Relaxed structures from a DFT study of the reaction O-H* + SiPh(OMe)3 → O-SiPh(OMe)2* + MeOH (first ligand exchange) on hydroxylated α-Al2O3(0001), with 15.3 bridging OH per nm²

They can include metastable forms and reference structures, such as a clean host or a free molecule. Learned potentials proposed many of the starting structures, and made any amorphous part.

A slab (Al49C8H31O86Si), relaxed in r2SCAN+rVV10 with the first 35 atoms held:
175
Lattice="12.5758 0 0 -6.2879 10.891 0 0 0 27.5" pbc="T T F"
Al 0.001 0 6
Al 8.085 1.556 6
Al 3.594 3.112 6
Al -0.897 4.668 6
Al 7.187 6.224 6
Al 2.696 7.78 6
Al -1.796 9.335 6
O 11.002 0.59 6.137
O 1.299 1.069 6.137
O 3.871 1.453 6.137
O 6.511 2.146 6.137
O 9.383 2.625 6.137
O -0.621 3.009 6.137
O 2.019 3.702 6.137
O 4.892 4.181 6.137
O 7.464 4.565 6.137
O -2.472 5.258 6.137
O 0.401 5.737 6.137
O 2.972 6.121 6.137
O 5.612 6.814 6.137
O -4.091 7.293 6.137
O -1.519 7.677 6.137
O 1.121 8.369 6.137
O 3.994 8.848 6.137
O 6.565 9.233 6.137
O -3.37 9.925 6.137
O -0.498 10.404 6.137
O 2.074 10.789 6.137
Al 5.391 1.038 7.002
Al 0.899 2.594 7.002
Al 8.984 4.149 7.002
Al 4.492 5.705 7.002
Al 0.001 7.261 7.002
Al -4.491 8.817 7.002
Al 3.594 10.373 7.002
Al 2.696 0.519 7.279
Al 10.78 2.075 7.28
Al 6.289 3.631 7.281
Al 1.798 5.188 7.282
Al -2.695 6.742 7.28
Al 5.39 8.299 7.283
Al 0.899 9.855 7.28
O 4.276 0.066 8.276
O 6.79 0.56 8.277
O 9.599 0.933 8.279
O -0.215 1.621 8.28
O 2.298 2.115 8.276
O 5.107 2.489 8.277
O 7.869 3.177 8.281
O 10.382 3.671 8.276
O 0.616 4.047 8.28
O 3.375 4.735 8.285
O 5.89 5.226 8.275
O 8.699 5.601 8.278
O -1.111 6.287 8.282
O 1.4 6.784 8.28
O 4.203 7.153 8.286
O 6.97 7.845 8.278
O -3.092 8.339 8.274
O -0.281 8.711 8.278
O 2.476 9.401 8.281
O 4.992 9.895 8.278
O -4.775 10.269 8.278
Al 3.596 3.11 9.148
Al -0.897 4.664 9.148
Al 7.185 6.221 9.149
Al -1.794 9.334 9.144
Al 0.002 -0.001 9.153
Al 8.088 1.555 9.152
Al 2.692 7.782 9.156
Al 5.392 1.038 9.608
Al 0.897 2.594 9.61
Al 8.982 4.15 9.61
Al 4.483 5.708 9.618
Al -0.001 7.261 9.613
Al -4.495 8.818 9.609
Al 3.593 10.373 9.613
O 8.362 0.121 10.464
O 11.187 0.48 10.469
O 1.114 0.967 10.466
O 3.874 1.675 10.461
O 6.698 2.034 10.467
O 9.198 2.521 10.467
O -0.624 3.235 10.455
O 2.207 3.581 10.468
O 4.711 4.075 10.463
O 7.466 4.788 10.464
O -2.285 5.147 10.464
O 0.227 5.644 10.483
O 2.945 6.336 10.489
O 5.802 6.701 10.459
O 8.299 7.189 10.461
O -1.526 7.898 10.455
O 1.305 8.248 10.482
O 3.806 8.74 10.457
O 6.565 9.459 10.462
O -3.187 9.815 10.46
O -0.683 10.299 10.455
Al 2.698 0.517 11.381
Al 10.783 2.078 11.387
Al 6.296 3.63 11.383
Al 1.803 5.159 11.409
Al -2.7 6.741 11.382
Al 5.397 8.302 11.391
Al 0.9 9.851 11.384
Al 12.556 0.023 11.728
Al 8.064 1.573 11.725
Al 3.584 3.123 11.715
Al -0.914 4.693 11.714
Al 7.162 6.247 11.719
Al 2.69 7.792 11.73
Al -1.822 9.356 11.708
O 4.249 7.328 12.511
O -0.28 8.877 12.541
O 6.932 0.44 12.601
H 4.835 0.589 12.643
O 9.607 1.105 12.571
O -0.417 1.551 12.627
O 2.462 1.997 12.618
H 0.333 2.169 12.642
O 5.123 2.651 12.566
O 7.665 3.096 12.631
O -2.038 3.565 12.611
O 0.621 4.226 12.55
O 3.187 4.645 12.613
O 6.043 5.11 12.611
H 3.93 5.272 12.625
O 8.704 5.768 12.569
O -1.321 6.219 12.616
H -0.62 6.891 12.603
O 6.778 7.771 12.625
O -2.943 8.226 12.603
H 7.536 8.38 12.641
O 2.28 9.32 12.621
O 5.139 9.787 12.605
H 3.039 9.928 12.648
O -4.762 10.438 12.563
O -2.215 10.875 12.621
H 8.42 3.71 12.652
O 1.638 6.697 12.801
H 7.279 0.149 13.448
H 2.894 1.68 13.415
H -1.632 3.283 13.435
H 6.455 4.824 13.43
H -2.555 7.984 13.449
H 5.494 9.465 13.437
H 9.77 1.372 13.475
H 5.295 2.918 13.468
H 0.75 4.477 13.475
H 8.866 6.062 13.465
H 4.333 7.388 13.466
H -0.156 9.137 13.456
H -4.588 10.682 13.472
Si 1.675 6.665 14.413
O 1.234 5.191 15.017
O 3.185 7.029 14.973
H 1.804 3.221 15.071
H 3.145 4.368 15.175
C 0.479 7.842 15.233
H -1.152 6.445 15.342
H 1.876 9.476 15.283
C 2.117 4.179 15.491
C -0.833 7.462 15.543
C 0.863 9.161 15.515
C -0.04 10.078 16.045
C -1.74 8.377 16.068
H 6.563 0.206 16.243
H -2.756 8.069 16.289
C -1.348 9.69 16.309
C 3.474 7.104 16.361
H 4.103 7.977 16.544
H 2.057 4.135 16.581
H 4.014 6.208 16.679
H -2.058 10.405 16.707
H 2.565 7.199 16.963

A slab (Al49C8H31O86Si), relaxed in r2SCAN+rVV10 with the first 35 atoms held:
175
Lattice="12.5758 0 0 -6.2879 10.891 0 0 0 27.5" pbc="T T F"
Al 0.001 0 6
Al 8.085 1.556 6
Al 3.594 3.112 6
Al -0.897 4.668 6
Al 7.187 6.224 6
Al 2.696 7.78 6
Al -1.796 9.335 6
O 11.002 0.59 6.137
O 1.299 1.069 6.137
O 3.871 1.453 6.137
O 6.511 2.146 6.137
O 9.383 2.625 6.137
O -0.621 3.009 6.137
O 2.019 3.702 6.137
O 4.892 4.181 6.137
O 7.464 4.565 6.137
O -2.472 5.258 6.137
O 0.401 5.737 6.137
O 2.972 6.121 6.137
O 5.612 6.814 6.137
O -4.091 7.293 6.137
O -1.519 7.677 6.137
O 1.121 8.369 6.137
O 3.994 8.848 6.137
O 6.565 9.233 6.137
O -3.37 9.925 6.137
O -0.498 10.404 6.137
O 2.074 10.789 6.137
Al 5.391 1.038 7.002
Al 0.899 2.594 7.002
Al 8.984 4.149 7.002
Al 4.492 5.705 7.002
Al 0.001 7.261 7.002
Al -4.491 8.817 7.002
Al 3.594 10.373 7.002
Al 2.696 0.519 7.28
Al 10.78 2.075 7.28
Al 6.289 3.631 7.281
Al 1.797 5.187 7.282
Al -2.694 6.742 7.28
Al 5.39 8.299 7.282
Al 0.899 9.855 7.28
O 4.276 0.065 8.279
O 6.79 0.56 8.278
O 9.598 0.934 8.28
O -0.215 1.622 8.28
O 2.298 2.115 8.277
O 5.107 2.488 8.278
O 7.869 3.177 8.281
O 10.382 3.671 8.276
O 0.616 4.047 8.281
O 3.376 4.735 8.285
O 5.89 5.225 8.274
O 8.7 5.601 8.278
O -1.111 6.287 8.282
O 1.4 6.783 8.28
O 4.202 7.153 8.286
O 6.97 7.846 8.277
O -3.092 8.339 8.275
O -0.281 8.711 8.279
O 2.477 9.403 8.279
O 4.993 9.895 8.277
O -4.774 10.269 8.278
Al 3.596 3.109 9.149
Al 7.184 6.221 9.145
Al -1.794 9.333 9.15
Al 0.003 0.001 9.152
Al 8.087 1.555 9.153
Al -0.897 4.664 9.15
Al 2.691 7.784 9.153
Al 5.39 1.037 9.611
Al 0.897 2.594 9.611
Al 8.982 4.149 9.61
Al 4.482 5.706 9.617
Al 0.001 7.263 9.612
Al -4.492 8.82 9.608
Al 3.593 10.375 9.611
O 8.364 0.12 10.466
O 11.187 0.481 10.468
O 1.113 0.966 10.467
O 3.873 1.674 10.464
O 6.698 2.033 10.468
O 9.198 2.522 10.469
O -0.625 3.235 10.455
O 2.209 3.583 10.464
O 4.71 4.075 10.464
O 7.466 4.788 10.463
O -2.286 5.145 10.467
O 0.225 5.645 10.484
O 2.948 6.337 10.495
O 5.803 6.7 10.451
O 8.298 7.189 10.459
O -1.528 7.896 10.452
O 1.313 8.251 10.473
O 3.806 8.742 10.455
O 6.566 9.46 10.458
O -3.186 9.813 10.467
O -0.684 10.297 10.46
Al 2.697 0.517 11.386
Al 10.783 2.078 11.386
Al 6.295 3.629 11.385
Al 1.801 5.157 11.41
Al -2.702 6.742 11.374
Al 5.4 8.303 11.373
Al 0.901 9.853 11.384
Al 12.554 0.022 11.727
Al 8.066 1.574 11.728
Al 3.581 3.124 11.718
Al -0.912 4.691 11.72
Al 7.162 6.247 11.714
Al 2.69 7.792 11.725
Al -1.814 9.358 11.722
O 0.628 4.223 12.544
O 4.255 7.32 12.503
O -0.268 8.882 12.525
O 6.935 0.443 12.6
O 9.609 1.106 12.573
O -0.417 1.549 12.628
O 2.452 2 12.613
H 0.338 2.163 12.64
O 5.12 2.654 12.568
O 7.665 3.099 12.632
O -2.034 3.564 12.617
O 3.181 4.647 12.617
O 6.04 5.114 12.605
H 3.925 5.273 12.623
O 8.703 5.771 12.569
O -1.317 6.227 12.615
H -0.606 6.885 12.551
O 6.771 7.769 12.617
O -2.942 8.224 12.607
H 7.521 8.386 12.646
O 2.28 9.313 12.631
O 5.134 9.783 12.596
O -4.767 10.436 12.566
O -2.219 10.877 12.629
H 4.831 0.589 12.65
H 8.417 3.714 12.654
H 3.038 9.923 12.661
O 1.609 6.713 12.786
H 7.269 0.136 13.445
H 2.857 1.706 13.432
H -1.619 3.273 13.432
H 6.434 4.843 13.437
H 4.461 7.44 13.429
H -2.545 7.939 13.433
H 5.463 9.482 13.447
H 9.769 1.379 13.475
H 5.293 2.919 13.471
H 0.79 4.419 13.477
H 8.844 6.072 13.466
H -0.002 8.88 13.45
H -4.604 10.691 13.474
Si 1.576 6.787 14.394
O 1.035 5.33 14.951
O 0.538 7.948 14.959
H -1.204 6.811 15.102
H 3.853 5.103 15.175
C 3.198 7.15 15.238
H -1.365 8.564 15.385
H 2.88 9.268 15.419
C 4.112 6.114 15.474
C -0.73 7.689 15.549
C 3.569 8.451 15.602
C 5.357 6.369 16.037
H 6.054 5.556 16.206
C 4.817 8.711 16.158
C 0.996 4.947 16.314
H 1.45 3.959 16.417
C 5.714 7.67 16.373
H 5.091 9.727 16.421
H -0.624 7.541 16.627
H -0.042 4.897 16.655
H 6.69 7.874 16.798
H 1.545 5.649 16.949

A slab (Al49C8H31O86Si), relaxed in r2SCAN+rVV10 with the first 35 atoms held:
175
Lattice="12.5758 0 0 -6.2879 10.891 0 0 0 27.5" pbc="T T F"
Al 0.001 0 6
Al 8.085 1.556 6
Al 3.594 3.112 6
Al -0.897 4.668 6
Al 7.187 6.224 6
Al 2.696 7.78 6
Al -1.796 9.335 6
O 11.002 0.59 6.137
O 1.299 1.069 6.137
O 3.871 1.453 6.137
O 6.511 2.146 6.137
O 9.383 2.625 6.137
O -0.621 3.009 6.137
O 2.019 3.702 6.137
O 4.892 4.181 6.137
O 7.464 4.565 6.137
O -2.472 5.258 6.137
O 0.401 5.737 6.137
O 2.972 6.121 6.137
O 5.612 6.814 6.137
O -4.091 7.293 6.137
O -1.519 7.677 6.137
O 1.121 8.369 6.137
O 3.994 8.848 6.137
O 6.565 9.233 6.137
O -3.37 9.925 6.137
O -0.498 10.404 6.137
O 2.074 10.788 6.137
Al 5.39 1.038 7.002
Al 0.899 2.594 7.002
Al 8.984 4.149 7.002
Al 4.492 5.705 7.002
Al 0.001 7.261 7.002
Al -4.49 8.817 7.002
Al 3.594 10.373 7.002
Al 2.695 0.519 7.279
Al 10.78 2.074 7.281
Al 6.289 3.632 7.281
Al 1.798 5.188 7.282
Al -2.695 6.742 7.281
Al 5.39 8.299 7.283
Al 0.899 9.855 7.28
O 4.276 0.066 8.277
O 6.79 0.56 8.277
O 9.599 0.933 8.279
O -0.215 1.622 8.28
O 2.298 2.115 8.277
O 5.107 2.489 8.278
O 7.87 3.177 8.281
O 10.382 3.671 8.276
O 0.616 4.047 8.281
O 3.375 4.735 8.285
O 5.89 5.226 8.275
O 8.7 5.601 8.278
O -1.111 6.287 8.282
O 1.4 6.784 8.28
O 4.203 7.152 8.287
O 6.97 7.846 8.279
O -3.092 8.339 8.275
O -0.281 8.711 8.279
O 2.476 9.401 8.281
O 4.992 9.895 8.278
O -4.775 10.269 8.278
Al 3.596 3.11 9.148
Al -0.897 4.664 9.149
Al 7.185 6.222 9.149
Al -1.794 9.334 9.145
Al 0.002 -0.001 9.153
Al 8.088 1.555 9.152
Al 2.692 7.783 9.156
Al 5.392 1.037 9.608
Al 0.897 2.594 9.61
Al 8.982 4.15 9.61
Al 4.483 5.708 9.619
Al 0 7.261 9.613
Al -4.495 8.818 9.609
Al 3.593 10.373 9.613
O 8.362 0.121 10.464
O 11.188 0.48 10.469
O 1.114 0.967 10.466
O 3.874 1.675 10.461
O 6.698 2.034 10.467
O 9.198 2.522 10.467
O -0.624 3.235 10.455
O 2.207 3.58 10.469
O 4.711 4.075 10.462
O 7.466 4.788 10.464
O -2.285 5.147 10.464
O 0.227 5.644 10.483
O 2.946 6.336 10.489
O 5.802 6.701 10.459
O 8.299 7.189 10.462
O -1.526 7.898 10.455
O 1.305 8.248 10.483
O 3.806 8.74 10.457
O 6.566 9.459 10.462
O -3.187 9.815 10.46
O -0.683 10.299 10.456
Al 2.698 0.517 11.38
Al 10.783 2.078 11.386
Al 6.296 3.63 11.383
Al 1.803 5.159 11.409
Al -2.7 6.741 11.383
Al 5.397 8.302 11.391
Al 0.901 9.851 11.385
Al 12.556 0.023 11.727
Al 8.065 1.573 11.726
Al 3.584 3.123 11.716
Al -0.914 4.693 11.715
Al 7.162 6.248 11.719
Al 2.69 7.792 11.73
Al -1.822 9.355 11.708
O 4.25 7.328 12.511
O -0.28 8.877 12.542
O 6.933 0.44 12.602
H 4.837 0.588 12.642
O 9.608 1.105 12.57
O -0.417 1.551 12.627
O 2.465 1.995 12.621
H 0.332 2.17 12.643
O 5.123 2.652 12.567
O 7.666 3.096 12.631
O -2.038 3.564 12.611
O 0.621 4.226 12.552
O 3.187 4.645 12.612
O 6.044 5.111 12.611
H 3.93 5.273 12.625
O 8.704 5.769 12.569
O -1.321 6.219 12.616
H -0.62 6.891 12.604
O 6.779 7.772 12.624
O -2.943 8.226 12.604
H 7.537 8.38 12.64
O 2.28 9.32 12.622
O 5.14 9.787 12.605
H 3.038 9.929 12.649
O -4.762 10.439 12.564
O -2.213 10.875 12.622
H 8.421 3.709 12.652
O 1.64 6.698 12.802
H 7.278 0.15 13.449
H 2.906 1.671 13.41
H -1.633 3.283 13.434
H 6.455 4.825 13.43
H 5.495 9.466 13.436
H 9.776 1.369 13.474
H 5.292 2.923 13.468
H 0.747 4.483 13.476
H 8.866 6.064 13.465
H 4.335 7.389 13.466
H -2.558 7.985 13.451
H -0.157 9.137 13.457
H -4.593 10.689 13.471
Si 1.678 6.665 14.413
H 1.863 3.234 14.976
O 1.242 5.191 15.018
O 3.187 7.032 14.973
H 3.164 4.403 15.219
C 0.474 7.832 15.235
H -1.138 6.413 15.341
H 1.848 9.484 15.291
C 2.128 4.171 15.47
C -0.834 7.433 15.545
C 0.84 9.155 15.523
C -1.752 8.333 16.075
C -0.075 10.057 16.058
H 6.512 0.189 16.259
H -2.763 8.009 16.296
C -1.377 9.65 16.322
C 3.478 7.105 16.361
H 2.016 4.06 16.552
H 4.071 8.002 16.551
H 4.057 6.229 16.666
H -2.096 10.354 16.724
H 2.569 7.155 16.968

A slab (Al49C8H31O86Si), relaxed in r2SCAN+rVV10 with the first 35 atoms held:
175
Lattice="12.5758 0 0 -6.2879 10.891 0 0 0 27.5" pbc="T T F"
Al 0.001 0 6
Al 8.085 1.556 6
Al 3.594 3.112 6
Al -0.897 4.668 6
Al 7.187 6.224 6
Al 2.696 7.78 6
Al -1.796 9.335 6
O 11.002 0.59 6.137
O 1.299 1.069 6.137
O 3.871 1.453 6.137
O 6.511 2.146 6.137
O 9.383 2.625 6.137
O -0.621 3.009 6.137
O 2.019 3.702 6.137
O 4.892 4.181 6.137
O 7.464 4.565 6.137
O -2.472 5.258 6.137
O 0.401 5.737 6.137
O 2.972 6.121 6.137
O 5.612 6.814 6.137
O -4.091 7.293 6.137
O -1.519 7.677 6.137
O 1.121 8.369 6.137
O 3.994 8.848 6.137
O 6.565 9.233 6.137
O -3.37 9.925 6.137
O -0.498 10.404 6.137
O 2.074 10.789 6.137
Al 5.391 1.038 7.002
Al 0.899 2.594 7.002
Al 8.984 4.149 7.002
Al 4.492 5.705 7.002
Al 0.001 7.261 7.002
Al -4.491 8.817 7.002
Al 3.594 10.373 7.002
Al 2.695 0.517 7.282
Al 10.78 2.074 7.281
Al 6.29 3.63 7.28
Al 1.797 5.188 7.28
Al -2.694 6.743 7.279
Al 5.39 8.298 7.281
Al 0.9 9.855 7.28
O 4.274 0.07 8.284
O 6.787 0.56 8.278
O 9.599 0.933 8.279
O -0.215 1.62 8.281
O 2.296 2.12 8.291
O 5.105 2.49 8.283
O 7.87 3.175 8.28
O 10.385 3.668 8.279
O 0.617 4.042 8.285
O 3.376 4.729 8.28
O 5.888 5.221 8.278
O 8.7 5.598 8.276
O -1.117 6.291 8.275
O 1.4 6.781 8.275
O 4.205 7.152 8.277
O 6.974 7.844 8.275
O -3.091 8.341 8.276
O -0.285 8.715 8.275
O 2.481 9.403 8.273
O 4.994 9.894 8.276
O -4.774 10.269 8.279
Al 3.599 3.115 9.15
Al 7.189 6.22 9.147
Al 8.087 1.552 9.152
Al -0.9 4.67 9.151
Al 2.694 7.782 9.15
Al -1.795 9.336 9.153
Al -6.287 10.889 9.152
Al 5.387 1.04 9.617
Al 0.897 2.593 9.614
Al 8.982 4.145 9.613
Al 4.494 5.705 9.609
Al 0 7.272 9.605
Al -4.49 8.813 9.609
Al 3.589 10.368 9.609
O 0.195 5.63 10.441
O 5.809 6.705 10.443
O 1.316 8.266 10.442
O 8.362 0.123 10.461
O 11.183 0.467 10.472
O 1.101 0.959 10.471
O 3.857 1.682 10.473
O 6.692 2.037 10.47
O 9.202 2.518 10.47
O -0.614 3.215 10.478
O 2.203 3.62 10.504
O 4.688 4.074 10.479
O 7.464 4.784 10.46
O -2.284 5.132 10.468
O 2.973 6.319 10.469
O 8.316 7.182 10.457
O -1.515 7.905 10.46
O 3.81 8.735 10.452
O 6.563 9.445 10.458
O -3.186 9.812 10.467
O -0.685 10.303 10.47
Al 2.681 0.51 11.385
Al 10.784 2.06 11.393
Al 6.292 3.636 11.402
Al 1.755 5.227 11.366
Al -2.676 6.738 11.38
Al 5.396 8.272 11.392
Al 0.911 9.845 11.383
Al 8.063 1.578 11.723
Al 3.587 3.133 11.717
Al -0.911 4.672 11.73
Al 7.2 6.24 11.714
Al 2.715 7.798 11.726
Al -1.815 9.367 11.728
Al 6.242 10.851 11.725
O 6.02 5.145 12.519
O 1.523 6.692 12.493
O 4.045 0.001 12.626
O 6.945 0.438 12.61
O 9.603 1.1 12.575
O 2.358 2.032 12.561
O 5.107 2.648 12.577
O 7.65 3.093 12.629
O -2.008 3.532 12.63
O 0.641 4.329 12.629
O 8.732 5.752 12.557
O -1.308 6.21 12.608
H 4.48 6.401 12.573
H -0.56 6.83 12.61
O 4.244 7.341 12.59
O 6.797 7.757 12.611
O -2.929 8.221 12.614
H 7.549 8.372 12.626
O -0.273 8.884 12.569
O 2.284 9.314 12.616
O 5.109 9.733 12.587
O -4.771 10.425 12.556
H 4.788 0.626 12.663
O -0.439 1.467 12.664
H 0.42 1.907 12.689
H 1.022 3.448 12.709
H 8.375 3.738 12.678
H 3.04 9.924 12.654
O 3.193 4.582 12.811
H 7.348 0.144 13.431
H -1.583 3.264 13.448
H 1.515 6.527 13.436
H -2.516 7.918 13.426
H 5.388 9.367 13.429
H 9.756 1.393 13.473
H 2.607 1.9 13.484
H 5.339 2.859 13.483
H 5.951 5.005 13.468
H 8.878 5.998 13.47
H -0.087 9.114 13.479
H -4.567 10.593 13.474
Si 3.211 4.624 14.416
O 4.783 4.793 14.91
O 2.679 3.164 14.992
H 3.699 7.486 15.099
C 2.2 5.947 15.256
C 2.701 7.244 15.446
H 0.456 4.703 15.469
C 0.876 5.687 15.643
C 1.908 8.243 15.997
H 5.843 6.129 16.055
H 2.309 9.243 16.113
C 5.235 5.231 16.183
C 0.082 6.685 16.194
C 2.822 2.816 16.361
C 0.598 7.965 16.372
H 2.233 1.917 16.548
H -0.944 6.469 16.47
H 3.868 2.61 16.605
H 5.847 4.449 16.639
H -0.023 8.746 16.795
H 4.404 5.469 16.853
H 2.455 3.614 17.017
